Relaxed structures: P63/mmc Mo2GaC(0001) on Cm B4C(010)

15 cells of Mo2GaC(0001) on 3 of B4C(010), with [1-210] along [100]; the film is strained by +0.5% and −4.3% in the plane and +2.7% along its normal. The learned potential PET-MAD placed the film on the substrate, for up to three pairs of terminations. DFT then relaxed up to 6 Å on each side of the interface, with the rest of the substrate held and the rest of the film rigid, and the same atoms of each slab alone.

The interface (216 B, 84 C, 30 Ga and 60 Mo atoms), relaxed in r2SCAN+rVV10:
390
Lattice="-4.2107 7.6664 0 -10.9132 -7.6664 0 0 0 43.2" pbc="T T F"
B -12.95 -2.794 6.92
B -7.909 -2.794 6.92
B -11.545 -1.964 6.913
B -6.504 -1.964 6.913
B -7.078 4.873 6.92
B -5.673 5.702 6.913
B -11.546 -3.498 7.447
B -6.505 -3.498 7.447
B -5.674 4.168 7.447
B -12.943 -1.258 7.457
B -7.902 -1.258 7.457
B -2.861 -1.258 7.457
B -11.825 1.477 7.975
B -6.783 1.477 7.975
B -1.742 1.477 7.975
B -8.017 -3.903 8.223
B -10.451 -2.394 8.233
B -5.41 -2.394 8.233
B -11.396 -0.844 8.209
B -6.355 -0.844 8.209
B -1.313 -0.844 8.209
B -7.187 3.763 8.223
B -2.145 3.763 8.223
B -4.579 5.272 8.233
C -8.639 -5.278 8.327
C -8.855 -2.364 8.253
C -3.813 -2.364 8.253
C -10.816 0.559 8.335
C -5.774 0.559 8.335
C -0.733 0.559 8.335
C -7.809 2.388 8.327
C -2.768 2.388 8.327
C -2.983 5.303 8.253
B -11.49 -3.657 9.169
B -6.448 -3.657 9.169
B -12.983 -1.081 9.166
B -7.942 -1.081 9.166
B -2.901 -1.081 9.166
B -5.618 4.009 9.169
B -10.872 -6.647 9.583
B -9.38 -5.758 9.591
B -10.041 1.019 9.583
B -5 1.019 9.583
B -8.55 1.908 9.591
B -3.508 1.908 9.591
B -12.995 -2.82 9.672
B -7.953 -2.82 9.672
B -11.478 -1.906 9.656
B -6.437 -1.906 9.656
B -7.123 4.847 9.672
B -5.606 5.761 9.656
B -10.876 -4.943 10.141
B -13.601 0.198 10.134
B -8.56 0.198 10.134
B -3.519 0.198 10.134
B -10.046 2.723 10.141
B -5.004 2.723 10.141
B -9.342 -4.74 11.026
C -8.658 -3.285 11.033
C -10.812 -1.406 11.026
C -5.771 -1.406 11.026
B -10.086 0.007 11.03
B -5.045 0.007 11.03
B -0.004 0.007 11.03
B -12.582 1.413 11.033
B -7.541 1.413 11.033
B -2.5 1.413 11.033
C -10.943 1.499 11.039
C -5.901 1.499 11.039
C -0.86 1.499 11.039
B -8.512 2.926 11.026
B -3.47 2.926 11.026
C -7.828 4.381 11.033
C -2.786 4.381 11.033
C -4.94 6.26 11.026
B -9.738 -2.349 11.077
B -4.697 -2.349 11.077
B -3.867 5.317 11.077
B -10.883 -4.933 11.93
B -13.594 0.189 11.939
B -8.553 0.189 11.939
B -3.511 0.189 11.939
B -10.053 2.734 11.93
B -5.011 2.734 11.93
B -12.98 -2.817 12.389
B -7.939 -2.817 12.389
B -11.483 -1.911 12.403
B -6.441 -1.911 12.403
B -7.108 4.849 12.389
B -5.611 5.756 12.403
B -10.874 -6.65 12.466
B -9.377 -5.744 12.453
B -10.044 1.016 12.466
B -5.003 1.016 12.466
B -8.547 1.923 12.453
B -3.506 1.923 12.453
B -11.489 -3.645 12.917
B -6.447 -3.645 12.917
B -12.989 -1.1 12.926
B -7.947 -1.1 12.926
B -2.906 -1.1 12.926
B -5.617 4.022 12.917
C -8.718 -5.231 13.826
B -7.978 -3.835 13.826
B -10.486 -2.415 13.826
B -5.445 -2.415 13.826
C -8.833 -2.328 13.826
C -3.792 -2.328 13.826
B -11.45 -0.895 13.826
B -6.409 -0.895 13.826
B -1.368 -0.895 13.826
C -10.776 0.557 13.826
C -5.735 0.557 13.826
C -0.693 0.557 13.826
B -11.865 1.486 13.826
B -6.824 1.486 13.826
B -1.782 1.486 13.826
C -7.887 2.435 13.826
C -2.846 2.435 13.826
B -7.147 3.832 13.826
B -2.106 3.832 13.826
B -4.614 5.252 13.826
C -2.962 5.339 13.826
B -11.489 -3.645 14.734
B -6.447 -3.645 14.734
B -12.989 -1.1 14.726
B -7.947 -1.1 14.726
B -2.906 -1.1 14.726
B -5.617 4.022 14.734
B -10.874 -6.65 15.185
B -9.377 -5.744 15.199
B -11.483 -1.911 15.248
B -6.441 -1.911 15.248
B -10.044 1.016 15.185
B -5.003 1.016 15.185
B -8.547 1.923 15.199
B -3.506 1.923 15.199
B -5.611 5.756 15.248
B -12.98 -2.817 15.262
B -7.939 -2.817 15.262
B -7.108 4.849 15.262
B -10.883 -4.933 15.721
B -13.594 0.189 15.713
B -8.553 0.189 15.713
B -3.511 0.189 15.713
B -10.053 2.734 15.721
B -5.011 2.734 15.721
B -9.345 -4.728 16.622
C -8.671 -3.277 16.622
B -9.759 -2.347 16.622
B -4.718 -2.347 16.622
C -10.823 -1.398 16.622
C -5.782 -1.398 16.622
B -10.083 -0.002 16.622
B -5.042 -0.002 16.622
B -12.591 1.418 16.622
B -7.55 1.418 16.622
B -2.509 1.418 16.622
C -10.939 1.506 16.622
C -5.897 1.506 16.622
C -0.856 1.506 16.622
B -8.514 2.938 16.622
B -3.473 2.938 16.622
C -7.84 4.39 16.622
C -2.799 4.39 16.622
B -3.888 5.319 16.622
C -4.951 6.268 16.622
B -4.211 7.665 16.622
B -10.883 -4.933 17.522
B -13.594 0.189 17.53
B -8.553 0.189 17.53
B -3.511 0.189 17.53
B -10.053 2.734 17.522
B -5.011 2.734 17.522
B -9.377 -5.744 18.044
B -12.98 -2.817 17.981
B -7.939 -2.817 17.981
B -11.483 -1.911 17.995
B -6.441 -1.911 17.995
B -8.547 1.923 18.044
B -3.506 1.923 18.044
B -7.108 4.849 17.981
B -5.611 5.756 17.995
B -10.874 -6.65 18.058
B -10.044 1.016 18.058
B -5.003 1.016 18.058
B -11.489 -3.645 18.509
B -6.447 -3.645 18.509
B -12.989 -1.1 18.517
B -7.947 -1.1 18.517
B -2.906 -1.1 18.517
B -5.617 4.022 18.509
C -8.717 -5.254 19.425
B -13.009 -3.813 19.437
B -7.991 -3.842 19.421
B -5.449 -2.414 19.412
C -8.844 -2.343 19.434
C -3.805 -2.314 19.41
B -11.453 -0.913 19.442
B -6.416 -0.907 19.41
B -1.362 -0.896 19.436
C -10.771 0.535 19.395
C -5.758 0.553 19.385
C -0.691 0.558 19.405
B -11.864 1.463 19.407
B -6.834 1.494 19.369
B -1.774 1.502 19.4
C -7.877 2.461 19.382
C -2.831 2.465 19.364
B -7.149 3.855 19.421
C -2.959 5.344 19.446
B -10.488 -2.43 19.457
B -4.616 5.261 19.473
B -6.464 -3.649 20.297
B -12.983 -1.125 20.334
B -7.939 -1.131 20.31
B -2.904 -1.08 20.279
B -11.49 -3.658 20.373
B -5.654 4.057 20.354
B -10.017 0.987 20.717
B -5.012 1.044 20.707
B -8.516 1.926 20.728
B -3.519 1.995 20.693
B -10.883 -6.684 20.772
B -9.355 -5.801 20.801
B -6.448 -1.946 20.826
B -13 -2.796 20.939
B -7.962 -2.849 20.889
B -11.459 -1.945 20.932
B -7.167 4.902 20.875
B -5.65 5.774 20.936
B -3.516 0.236 21.148
B -10.054 2.727 21.215
B -13.617 0.102 21.332
B -8.514 0.181 21.25
B -5.019 2.78 21.285
B -10.877 -4.974 21.351
B -2.477 1.518 22.014
B -5.002 -0.064 22.085
B -12.543 1.302 22.141
C -10.911 1.434 22.081
B -7.506 1.461 22.123
C -5.867 1.492 22.12
C -0.877 1.471 22.054
B -8.528 3.001 22.119
C -8.053 4.485 22.109
C -10.625 -1.488 22.221
C -5.823 -1.431 22.158
B -10.009 -0.068 22.159
B -3.458 3.038 22.153
C -2.964 4.528 22.209
B -9.326 -4.817 22.29
C -8.646 -3.349 22.253
B -0.062 0.019 22.362
C -5.17 6.291 22.421
B -9.696 -2.422 22.897
B -4.762 -2.337 22.92
B -3.408 0.252 22.878
B -10.086 2.682 22.941
B -3.912 5.433 22.916
B -8.457 0.269 23.03
B -13.527 0.074 23.098
B -4.994 2.629 23.051
B -10.97 -5.321 23.176
B -2.125 -0.808 23.375
B -3.401 1.89 23.431
B -4.942 0.935 23.482
B -10.088 1.046 23.504
B -8.52 1.989 23.518
B -9.191 -5.903 23.643
Mo -6.756 -1.668 23.908
Mo -8.425 -3.834 24.307
Mo -10.592 -7.145 24.914
Mo -13.504 -2.063 24.858
Mo -5.481 5.643 24.967
Mo -11.986 -4.663 25.084
Mo -4.332 -2.078 25.141
Mo -10.406 -2.042 25.081
Mo -2.816 0.438 25.11
Mo -11.883 0.681 25.076
Mo -10.149 3.14 25.097
Mo -7.124 3.002 25.153
Mo -4.269 2.982 25.194
Mo -8.703 0.47 25.274
Mo -5.766 0.434 25.434
C -11.966 -2.869 26.153
C -8.963 -2.906 26.176
C -1.264 -0.376 26.224
C -13.411 -0.336 26.186
C -11.777 2.325 26.219
C -3.975 4.772 26.217
C -10.576 -5.47 26.262
C -5.896 -2.879 26.299
C -10.363 -0.348 26.259
C -2.607 2.224 26.292
C -6.999 4.736 26.291
C -7.329 -0.516 26.377
C -4.226 -0.4 26.425
C -8.688 2.205 26.379
C -5.701 2.243 26.466
Mo -10.488 -3.729 27.442
Mo -7.512 -3.707 27.389
Mo -11.914 -1.162 27.433
Mo -3.959 6.491 27.424
Mo -9.098 -6.268 27.467
Mo -8.898 -1.26 27.512
Mo -2.705 -1.204 27.52
Mo -10.347 1.374 27.475
Mo -1.139 1.358 27.503
Mo -8.601 3.93 27.508
Mo -2.543 3.962 27.466
Mo -5.828 -1.267 27.585
Mo -7.261 1.317 27.573
Mo -4.131 1.395 27.581
Mo -5.546 3.984 27.579
Ga -10.584 -7.141 29.631
Ga -11.987 -4.585 29.631
Ga -8.962 -4.585 29.631
Ga -13.391 -2.03 29.631
Ga -10.366 -2.03 29.631
Ga -7.341 -2.03 29.631
Ga -4.316 -2.03 29.631
Ga -11.77 0.526 29.631
Ga -8.745 0.526 29.631
Ga -5.72 0.526 29.631
Ga -2.695 0.526 29.631
Ga -10.148 3.081 29.631
Ga -7.124 3.081 29.631
Ga -4.099 3.081 29.631
Ga -5.502 5.637 29.631
Mo -9.047 -6.291 31.759
Mo -10.451 -3.736 31.759
Mo -7.426 -3.736 31.759
Mo -11.854 -1.18 31.759
Mo -8.83 -1.18 31.759
Mo -5.805 -1.18 31.759
Mo -2.78 -1.18 31.759
Mo -10.233 1.375 31.759
Mo -7.208 1.375 31.759
Mo -4.184 1.375 31.759
Mo -1.159 1.375 31.759
Mo -8.612 3.93 31.759
Mo -5.587 3.93 31.759
Mo -2.562 3.93 31.759
Mo -3.966 6.486 31.759
C -10.554 -5.46 32.984
C -11.958 -2.904 32.984
C -8.933 -2.904 32.984
C -5.908 -2.904 32.984
C -13.361 -0.349 32.984
C -10.337 -0.349 32.984
C -7.312 -0.349 32.984
C -4.287 -0.349 32.984
C -1.262 -0.349 32.984
C -11.74 2.207 32.984
C -8.716 2.207 32.984
C -5.691 2.207 32.984
C -2.666 2.207 32.984
C -7.094 4.762 32.984
C -4.07 4.762 32.984
Mo -10.664 -7.183 34.191
Mo -12.068 -4.628 34.191
Mo -9.043 -4.628 34.191
Mo -13.471 -2.072 34.191
Mo -10.446 -2.072 34.191
Mo -7.422 -2.072 34.191
Mo -4.397 -2.072 34.191
Mo -11.85 0.483 34.191
Mo -8.825 0.483 34.191
Mo -5.8 0.483 34.191
Mo -2.776 0.483 34.191
Mo -10.229 3.039 34.191
Mo -7.204 3.039 34.191
Mo -4.179 3.039 34.191
Mo -5.583 5.594 34.191
Ga -9.101 -6.33 36.306
Ga -10.504 -3.775 36.306
Ga -7.479 -3.775 36.306
Ga -11.908 -1.219 36.306
Ga -8.883 -1.219 36.306
Ga -5.858 -1.219 36.306
Ga -2.833 -1.219 36.306
Ga -10.287 1.336 36.306
Ga -7.262 1.336 36.306
Ga -4.237 1.336 36.306
Ga -1.212 1.336 36.306
Ga -8.665 3.892 36.306
Ga -5.641 3.892 36.306
Ga -2.616 3.892 36.306
Ga -4.019 6.447 36.306

The strained slab of P63/mmc Mo2GaC(0001) alone (30 C, 30 Ga and 60 Mo atoms), relaxed in r2SCAN+rVV10:
120
Lattice="-4.2107 7.6664 0 -10.9132 -7.6664 0 0 0 25.6" pbc="T T F"
Mo -10.661 -7.183 7.239
Mo -12.064 -4.628 7.239
Mo -9.039 -4.628 7.239
Mo -13.468 -2.072 7.239
Mo -10.443 -2.072 7.239
Mo -7.418 -2.072 7.239
Mo -4.393 -2.072 7.239
Mo -11.846 0.483 7.239
Mo -8.822 0.483 7.239
Mo -5.797 0.483 7.239
Mo -2.772 0.483 7.239
Mo -10.225 3.039 7.239
Mo -7.2 3.039 7.239
Mo -4.176 3.039 7.239
Mo -5.579 5.594 7.239
C -10.558 -5.463 8.392
C -11.962 -2.908 8.392
C -8.937 -2.908 8.392
C -5.912 -2.908 8.392
C -13.365 -0.353 8.392
C -10.341 -0.353 8.392
C -7.316 -0.353 8.392
C -4.291 -0.353 8.392
C -1.266 -0.353 8.392
C -11.744 2.203 8.392
C -8.719 2.203 8.392
C -5.695 2.203 8.392
C -2.67 2.203 8.392
C -7.098 4.758 8.392
C -4.073 4.758 8.392
Mo -9.064 -6.306 9.626
Mo -10.468 -3.75 9.626
Mo -7.443 -3.75 9.626
Mo -11.871 -1.195 9.626
Mo -8.846 -1.195 9.626
Mo -5.822 -1.195 9.626
Mo -2.797 -1.195 9.626
Mo -10.25 1.36 9.626
Mo -7.225 1.36 9.626
Mo -4.2 1.36 9.626
Mo -1.176 1.36 9.626
Mo -8.629 3.916 9.626
Mo -5.604 3.916 9.626
Mo -2.579 3.916 9.626
Mo -3.983 6.471 9.626
Ga -10.599 -7.151 11.733
Ga -12.003 -4.596 11.733
Ga -8.978 -4.596 11.733
Ga -13.406 -2.04 11.733
Ga -10.381 -2.04 11.733
Ga -7.357 -2.04 11.733
Ga -4.332 -2.04 11.733
Ga -11.785 0.515 11.733
Ga -8.76 0.515 11.733
Ga -5.735 0.515 11.733
Ga -2.711 0.515 11.733
Ga -10.164 3.071 11.733
Ga -7.139 3.071 11.733
Ga -4.114 3.071 11.733
Ga -5.518 5.626 11.733
Mo -9.063 -6.302 13.861
Mo -10.466 -3.747 13.861
Mo -7.441 -3.747 13.861
Mo -11.87 -1.191 13.861
Mo -8.845 -1.191 13.861
Mo -5.82 -1.191 13.861
Mo -2.796 -1.191 13.861
Mo -10.249 1.364 13.861
Mo -7.224 1.364 13.861
Mo -4.199 1.364 13.861
Mo -1.174 1.364 13.861
Mo -8.627 3.92 13.861
Mo -5.603 3.92 13.861
Mo -2.578 3.92 13.861
Mo -3.981 6.475 13.861
C -10.57 -5.47 15.086
C -11.973 -2.915 15.086
C -8.949 -2.915 15.086
C -5.924 -2.915 15.086
C -13.377 -0.36 15.086
C -10.352 -0.36 15.086
C -7.327 -0.36 15.086
C -4.303 -0.36 15.086
C -1.278 -0.36 15.086
C -11.756 2.196 15.086
C -8.731 2.196 15.086
C -5.706 2.196 15.086
C -2.681 2.196 15.086
C -7.11 4.751 15.086
C -4.085 4.751 15.086
Mo -10.679 -7.194 16.292
Mo -12.083 -4.639 16.292
Mo -9.058 -4.639 16.292
Mo -13.487 -2.083 16.292
Mo -10.462 -2.083 16.292
Mo -7.437 -2.083 16.292
Mo -4.412 -2.083 16.292
Mo -11.865 0.472 16.292
Mo -8.841 0.472 16.292
Mo -5.816 0.472 16.292
Mo -2.791 0.472 16.292
Mo -10.244 3.028 16.292
Mo -7.219 3.028 16.292
Mo -4.195 3.028 16.292
Mo -5.598 5.583 16.292
Ga -9.116 -6.341 18.408
Ga -10.52 -3.786 18.408
Ga -7.495 -3.785 18.408
Ga -11.923 -1.23 18.408
Ga -8.899 -1.23 18.408
Ga -5.874 -1.23 18.408
Ga -2.849 -1.23 18.408
Ga -10.302 1.325 18.408
Ga -7.277 1.325 18.408
Ga -4.253 1.325 18.408
Ga -1.228 1.325 18.408
Ga -8.681 3.881 18.408
Ga -5.656 3.881 18.408
Ga -2.631 3.881 18.408
Ga -4.035 6.436 18.408

The interface (216 B, 84 C, 30 Ga and 60 Mo atoms), relaxed in r2SCAN+rVV10:
390
Lattice="-4.2107 7.6664 0 -10.9132 -7.6664 0 0 0 43.2" pbc="T T F"
B -13.189 0.155 6.915
B -8.148 0.155 6.915
B -3.107 0.155 6.915
B -9.268 -6 7.163
B -8.437 1.666 7.163
B -3.396 1.666 7.163
B -10.441 -7.148 7.544
B -9.61 0.518 7.544
B -4.569 0.518 7.544
B -13.008 -1.323 7.657
B -7.966 -1.323 7.657
B -2.925 -1.323 7.657
B -12.078 1.213 8.008
B -7.037 1.213 8.008
B -1.996 1.213 8.008
C -8.681 -5.173 8.309
C -7.85 2.494 8.309
C -2.809 2.494 8.309
C -10.808 0.466 8.4
C -5.767 0.466 8.4
C -0.726 0.466 8.4
B -8.012 -3.769 8.464
C -8.864 -2.376 8.461
C -3.822 -2.376 8.461
B -11.478 -1.01 8.453
B -6.437 -1.01 8.453
B -7.182 3.897 8.464
B -2.14 3.897 8.464
C -2.992 5.29 8.461
B -5.606 6.657 8.453
B -10.519 -2.452 8.573
B -5.477 -2.452 8.573
B -4.647 5.214 8.573
B -11.523 -3.641 9.337
B -6.482 -3.641 9.337
B -5.651 4.025 9.337
B -12.99 -1.131 9.409
B -7.948 -1.131 9.409
B -2.907 -1.131 9.409
B -9.35 -5.713 9.748
B -8.519 1.953 9.748
B -3.478 1.953 9.748
B -10.9 -6.654 9.758
B -10.07 1.012 9.758
B -5.028 1.012 9.758
B -12.992 -2.816 9.916
B -7.951 -2.816 9.916
B -11.523 -1.926 9.925
B -6.482 -1.926 9.925
B -7.12 4.85 9.916
B -5.651 5.741 9.925
B -10.898 -4.936 10.279
B -13.591 0.205 10.295
B -8.549 0.205 10.295
B -3.508 0.205 10.295
B -10.067 2.73 10.279
B -5.026 2.73 10.279
B -10.919 -7.652 11.204
B -9.344 -4.74 11.201
C -8.681 -3.299 11.243
B -9.756 -2.356 11.245
B -4.714 -2.356 11.245
C -10.805 -1.384 11.233
C -5.764 -1.384 11.233
B -10.089 0.014 11.204
B -5.047 0.014 11.204
B -12.58 1.423 11.184
B -7.539 1.423 11.184
B -2.498 1.423 11.184
C -10.943 1.492 11.185
C -5.902 1.492 11.185
C -0.86 1.492 11.185
B -8.513 2.927 11.201
B -3.472 2.927 11.201
C -7.85 4.367 11.243
C -2.809 4.367 11.243
B -3.884 5.31 11.245
C -4.933 6.282 11.233
B -10.883 -4.933 12.103
B -13.594 0.189 12.112
B -8.553 0.189 12.112
B -3.511 0.189 12.112
B -10.053 2.734 12.103
B -5.011 2.734 12.103
B -10.874 -6.65 12.639
B -9.377 -5.744 12.626
B -12.98 -2.817 12.562
B -7.939 -2.817 12.562
B -11.483 -1.911 12.576
B -6.441 -1.911 12.576
B -10.044 1.016 12.639
B -5.003 1.016 12.639
B -8.547 1.923 12.626
B -3.506 1.923 12.626
B -7.108 4.849 12.562
B -5.611 5.756 12.576
B -11.489 -3.645 13.09
B -6.447 -3.645 13.09
B -12.989 -1.1 13.098
B -7.947 -1.1 13.098
B -2.906 -1.1 13.098
B -5.617 4.022 13.09
C -8.718 -5.231 13.999
B -7.978 -3.835 13.999
B -10.486 -2.415 13.999
B -5.445 -2.415 13.999
C -8.833 -2.328 13.999
C -3.792 -2.328 13.999
B -11.45 -0.895 13.999
B -6.409 -0.895 13.999
B -1.368 -0.895 13.999
C -10.776 0.557 13.999
C -5.735 0.557 13.999
C -0.693 0.557 13.999
B -11.865 1.486 13.999
B -6.824 1.486 13.999
B -1.782 1.486 13.999
C -7.887 2.435 13.999
C -2.846 2.435 13.999
B -7.147 3.832 13.999
B -2.106 3.832 13.999
B -4.614 5.252 13.999
C -2.962 5.339 13.999
B -11.489 -3.645 14.907
B -6.447 -3.645 14.907
B -12.989 -1.1 14.899
B -7.947 -1.1 14.899
B -2.906 -1.1 14.899
B -5.617 4.022 14.907
B -10.874 -6.65 15.358
B -9.377 -5.744 15.372
B -12.98 -2.817 15.435
B -7.939 -2.817 15.435
B -11.483 -1.911 15.421
B -6.441 -1.911 15.421
B -10.044 1.016 15.358
B -5.003 1.016 15.358
B -8.547 1.923 15.372
B -3.506 1.923 15.372
B -7.108 4.849 15.435
B -5.611 5.756 15.421
B -10.883 -4.933 15.894
B -13.594 0.189 15.886
B -8.553 0.189 15.886
B -3.511 0.189 15.886
B -10.053 2.734 15.894
B -5.011 2.734 15.894
B -9.345 -4.728 16.794
C -8.671 -3.277 16.794
B -9.759 -2.347 16.794
B -4.718 -2.347 16.794
C -10.823 -1.398 16.794
C -5.782 -1.398 16.794
B -10.083 -0.002 16.794
B -5.042 -0.002 16.794
B -12.591 1.418 16.794
B -7.55 1.418 16.794
B -2.509 1.418 16.794
C -10.939 1.506 16.794
C -5.897 1.506 16.794
C -0.856 1.506 16.794
B -8.514 2.938 16.794
B -3.473 2.938 16.794
C -7.84 4.39 16.794
C -2.799 4.39 16.794
B -3.888 5.319 16.794
C -4.951 6.268 16.794
B -4.211 7.665 16.794
B -10.883 -4.933 17.695
B -13.594 0.189 17.703
B -8.553 0.189 17.703
B -3.511 0.189 17.703
B -10.053 2.734 17.695
B -5.011 2.734 17.695
B -10.874 -6.65 18.231
B -9.377 -5.744 18.217
B -12.98 -2.817 18.154
B -7.939 -2.817 18.154
B -11.483 -1.911 18.168
B -6.441 -1.911 18.168
B -10.044 1.016 18.231
B -5.003 1.016 18.231
B -8.547 1.923 18.217
B -3.506 1.923 18.217
B -7.108 4.849 18.154
B -5.611 5.756 18.168
B -11.489 -3.645 18.682
B -6.447 -3.645 18.682
B -12.989 -1.1 18.69
B -7.947 -1.1 18.69
B -2.906 -1.1 18.69
B -5.617 4.022 18.682
C -10.788 0.529 19.532
C -0.713 0.545 19.549
C -5.749 0.566 19.533
C -8.706 -5.233 19.591
B -13.009 -3.829 19.589
B -7.979 -3.827 19.577
B -10.484 -2.407 19.617
B -5.44 -2.41 19.595
C -8.834 -2.312 19.59
C -3.805 -2.328 19.613
B -11.461 -0.91 19.599
B -6.404 -0.891 19.581
B -1.384 -0.906 19.593
B -11.87 1.467 19.564
B -6.851 1.487 19.578
B -1.808 1.471 19.587
C -7.909 2.449 19.623
C -2.842 2.454 19.601
B -7.159 3.845 19.622
B -4.619 5.253 19.615
C -2.964 5.34 19.582
B -11.485 -3.626 20.534
B -6.463 -3.625 20.48
B -13.006 -1.112 20.502
B -7.93 -1.071 20.501
B -2.93 -1.1 20.508
B -5.637 4.042 20.539
B -4.975 1.04 20.829
B -10.869 -6.679 20.867
B -9.354 -5.801 20.949
B -10.063 0.987 20.851
B -13.043 -2.81 21.019
B -7.951 -2.783 20.975
B -6.396 -1.895 21.014
B -8.632 1.912 20.95
B -3.487 1.922 20.966
B -5.64 5.782 21.044
B -11.483 -1.891 21.067
B -7.172 4.846 21.104
B -10.884 -4.984 21.446
B -3.537 0.208 21.444
B -10.198 2.689 21.433
B -13.669 0.126 21.472
B -8.604 0.204 21.47
B -5.057 2.716 21.484
B -5.042 0.051 22.225
C -11.019 1.331 22.19
C -5.918 1.405 22.186
C -0.862 1.434 22.234
C -3.013 4.416 22.221
C -8.634 -3.292 22.282
B -10.11 0.026 22.32
B -0.054 0.01 22.334
B -12.589 1.27 22.312
B -7.547 1.416 22.32
B -9.219 -4.852 22.43
C -5.726 -1.343 22.413
B -2.49 1.392 22.387
B -8.8 2.907 22.429
C -5.055 6.32 22.449
C -10.758 -1.384 22.481
B -3.474 2.847 22.482
C -8.012 4.339 22.477
B -9.853 -2.587 23.012
B -4.033 5.265 23.006
B -10.839 -5.278 23.13
B -4.781 -2.311 23.172
B -5.072 2.431 23.194
B -10.517 2.575 23.164
B -7.653 -3.977 23.392
B -6.777 -1.283 23.509
B -7.592 2.996 23.538
B -8.147 -2.345 23.618
B -11.459 -2.15 23.597
B -6.056 3.862 23.639
B -5.732 5.555 23.62
B -2.805 4.18 23.669
B -10.994 -3.731 23.844
Mo -8.124 -5.606 24.794
Mo -3.288 2.181 24.858
Mo -7.666 4.794 24.89
Mo -4.941 -0.449 25.033
Mo -9.189 2.215 24.999
Mo -10.915 -0.465 25.129
Mo -7.854 -0.505 25.116
Mo -13.851 -0.391 25.139
Mo -1.795 -0.408 25.088
Mo -6.215 2.262 25.147
Mo -6.5 -2.99 25.156
Mo -4.489 4.729 25.239
Mo -11.101 -5.413 25.266
Mo -9.446 -2.94 25.314
Mo -12.466 -2.986 25.375
C -3.335 -1.217 26.222
C -10.818 1.345 26.203
C -4.685 1.282 26.231
C -9.587 -6.353 26.296
C -7.747 1.292 26.308
C -1.744 1.343 26.3
C -9.126 3.857 26.286
C -4.507 6.466 26.334
C -7.959 -3.865 26.402
C -12.406 -1.179 26.415
C -9.409 -1.206 26.408
C -6.331 -1.236 26.36
C -6.137 3.884 26.419
C -3.096 3.753 26.454
C -10.996 -3.835 26.613
Mo -11.13 -7.182 27.55
Mo -4.795 -2.096 27.523
Mo -12.28 0.54 27.527
Mo -9.319 0.537 27.516
Mo -3.227 0.473 27.471
Mo -10.634 3.01 27.536
Mo -9.429 -4.647 27.622
Mo -7.853 -2.085 27.606
Mo -13.949 -2.049 27.613
Mo -6.226 0.497 27.552
Mo -7.651 3.012 27.575
Mo -4.649 2.97 27.569
Mo -6.066 5.602 27.559
Mo -10.869 -2.01 27.662
Mo -1.652 2.978 27.68
Ga -11.022 -5.477 29.707
Ga -7.998 -5.477 29.707
Ga -12.426 -2.922 29.707
Ga -9.401 -2.922 29.707
Ga -6.376 -2.922 29.707
Ga -13.83 -0.366 29.707
Ga -10.805 -0.366 29.707
Ga -7.78 -0.366 29.707
Ga -4.755 -0.366 29.707
Ga -1.73 -0.366 29.707
Ga -9.184 2.189 29.707
Ga -6.159 2.189 29.707
Ga -3.134 2.189 29.707
Ga -7.562 4.745 29.707
Ga -4.537 4.745 29.707
Mo -11.107 -7.184 31.836
Mo -12.511 -4.628 31.836
Mo -9.486 -4.628 31.836
Mo -13.914 -2.073 31.836
Mo -10.89 -2.073 31.836
Mo -7.865 -2.073 31.836
Mo -4.84 -2.073 31.836
Mo -12.293 0.483 31.836
Mo -9.268 0.483 31.836
Mo -6.244 0.483 31.836
Mo -3.219 0.483 31.836
Mo -10.672 3.038 31.836
Mo -7.647 3.038 31.836
Mo -4.622 3.038 31.836
Mo -6.026 5.594 31.836
C -9.589 -6.352 33.06
C -10.993 -3.796 33.06
C -7.968 -3.796 33.06
C -12.397 -1.241 33.06
C -9.372 -1.241 33.06
C -6.347 -1.241 33.06
C -3.322 -1.241 33.06
C -10.775 1.315 33.06
C -7.751 1.314 33.06
C -4.726 1.314 33.06
C -1.701 1.314 33.06
C -9.154 3.87 33.06
C -6.129 3.87 33.06
C -3.105 3.87 33.06
C -4.508 6.425 33.06
Mo -11.103 -5.52 34.267
Mo -8.078 -5.52 34.267
Mo -12.506 -2.965 34.267
Mo -9.482 -2.965 34.267
Mo -6.457 -2.965 34.267
Mo -13.91 -0.409 34.267
Mo -10.885 -0.409 34.267
Mo -7.86 -0.409 34.267
Mo -4.836 -0.409 34.267
Mo -1.811 -0.409 34.267
Mo -9.264 2.146 34.267
Mo -6.239 2.146 34.267
Mo -3.214 2.146 34.267
Mo -7.643 4.702 34.267
Mo -4.618 4.702 34.267
Ga -9.539 -4.667 36.382
Ga -10.943 -2.112 36.382
Ga -7.918 -2.112 36.382
Ga -4.893 -2.112 36.382
Ga -12.347 0.444 36.382
Ga -9.322 0.444 36.382
Ga -6.297 0.444 36.382
Ga -3.272 0.444 36.382
Ga -0.247 0.444 36.382
Ga -10.725 2.999 36.382
Ga -7.701 2.999 36.382
Ga -4.676 2.999 36.382
Ga -1.651 2.999 36.382
Ga -6.079 5.555 36.382
Ga -3.055 5.555 36.382
